Relaxed structures: P-3m1 Ti2O(0001) on R-3 CaPdF6(01-12)

4 cells of Ti2O(0001) on 1 of CaPdF6(01-12), with [1-100] along [2-1-10]; the film is strained by −0.9% and −3.3% in the plane and +1.5% along its normal. The learned potential PET-MAD placed the film on the substrate, for up to three pairs of terminations. DFT then relaxed up to 6 Å on each side of the interface, with the rest of the substrate held and the rest of the film rigid, and the same atoms of each slab alone.

The interface (5 Ca, 30 F, 12 O, 5 Pd and 24 Ti atoms), relaxed in r2SCAN+rVV10:
76
Lattice="5.058 0 0 0 5.7043 0 0 0 48" pbc="T T F"
F 3.435 5.679 6.804
F 1.038 0.579 7.821
F 1.858 3.657 7.795
Pd 2.579 5.327 8.437
Ca 0.094 2.443 8.564
F 4.114 4.363 9.048
F 3.281 1.287 9.08
F 1.732 4.961 10.151
F 0.887 2.137 10.594
F 4.367 0.155 11.638
F 3.529 2.762 11.589
Pd 0 1.829 12.261
Ca 2.529 4.681 12.261
F 1.544 0.909 12.921
F 0.689 3.507 12.873
F 4.203 1.52 13.946
F 3.384 4.38 14.34
F 1.84 2.394 15.412
F 0.985 4.991 15.364
Ca 0 1.219 16.024
Pd 2.529 4.071 16.024
F 3.218 0.045 16.636
F 4.073 3.152 16.684
F 1.674 3.762 17.709
F 0.855 0.919 18.102
F 3.514 1.529 19.127
F 4.369 4.636 19.175
Pd 5.046 0.61 19.772
Ca 2.569 3.442 19.852
F 0.704 2.274 20.391
F 1.468 5.324 20.477
F 4.101 0.362 21.405
F 3.458 3.26 21.943
F 1.747 0.458 23.062
Ca 4.779 4.832 23.119
F 1.099 3.156 23.286
Pd 2.655 2.079 23.685
F 4.121 0.94 24.289
F 3.501 3.614 24.59
F 1.517 1.393 25.674
Ti 1.352 1.458 27.421
O 4.631 1.466 27.895
O 2.257 0.038 28.125
O 2.242 2.903 28.104
O 4.867 4.315 28.229
Ti 3.958 0.031 29.08
Ti 3.939 2.898 29.059
Ti 1.478 4.325 29.225
Ti 3.077 4.312 31.436
Ti 0.542 0.05 31.5
Ti 3.026 1.462 31.461
Ti 0.54 2.868 31.494
O 2.232 0.021 32.801
O 4.708 1.461 32.788
O 2.229 2.901 32.8
O 4.748 4.312 32.787
Ti 3.895 0.035 34.091
Ti 1.366 1.461 34.091
Ti 3.895 2.887 34.091
Ti 1.366 4.314 34.091
Ti 0.489 0.035 36.328
Ti 3.018 1.461 36.328
Ti 0.489 2.887 36.328
Ti 3.018 4.313 36.328
O 2.172 0.036 37.659
O 4.701 1.462 37.659
O 2.172 2.888 37.659
O 4.701 4.314 37.659
Ti 3.85 0.034 38.951
Ti 1.321 1.46 38.951
Ti 3.85 2.886 38.951
Ti 1.321 4.312 38.951
Ti 0.454 0.033 41.208
Ti 2.983 1.459 41.208
Ti 0.454 2.885 41.208
Ti 2.983 4.311 41.208

The strained slab of P-3m1 Ti2O(0001) alone (12 O and 24 Ti atoms), relaxed in r2SCAN+rVV10:
36
Lattice="5.058 0 0 0 5.7043 0 0 0 26.88" pbc="T T F"
O 2.309 0.049 6.947
O 4.837 1.474 6.946
O 2.308 2.901 6.946
O 4.838 4.327 6.947
Ti 3.971 0.049 7.845
Ti 1.442 1.475 7.841
Ti 3.971 2.901 7.841
Ti 1.442 4.327 7.845
Ti 0.569 0.049 10.23
Ti 3.098 1.475 10.229
Ti 0.569 2.901 10.229
Ti 3.098 4.327 10.23
O 2.252 0.049 11.538
O 4.78 1.475 11.538
O 2.251 2.901 11.538
O 4.78 4.327 11.538
Ti 3.933 0.049 12.826
Ti 1.404 1.475 12.826
Ti 3.933 2.901 12.826
Ti 1.404 4.327 12.826
Ti 0.527 0.048 15.063
Ti 3.056 1.474 15.063
Ti 0.527 2.901 15.063
Ti 3.056 4.327 15.063
O 2.21 0.05 16.394
O 4.739 1.476 16.394
O 2.21 2.902 16.394
O 4.739 4.328 16.394
Ti 3.888 0.048 17.686
Ti 1.359 1.474 17.686
Ti 3.888 2.9 17.686
Ti 1.359 4.326 17.686
Ti 0.491 0.047 19.943
Ti 3.021 1.473 19.943
Ti 0.491 2.899 19.943
Ti 3.021 4.325 19.943
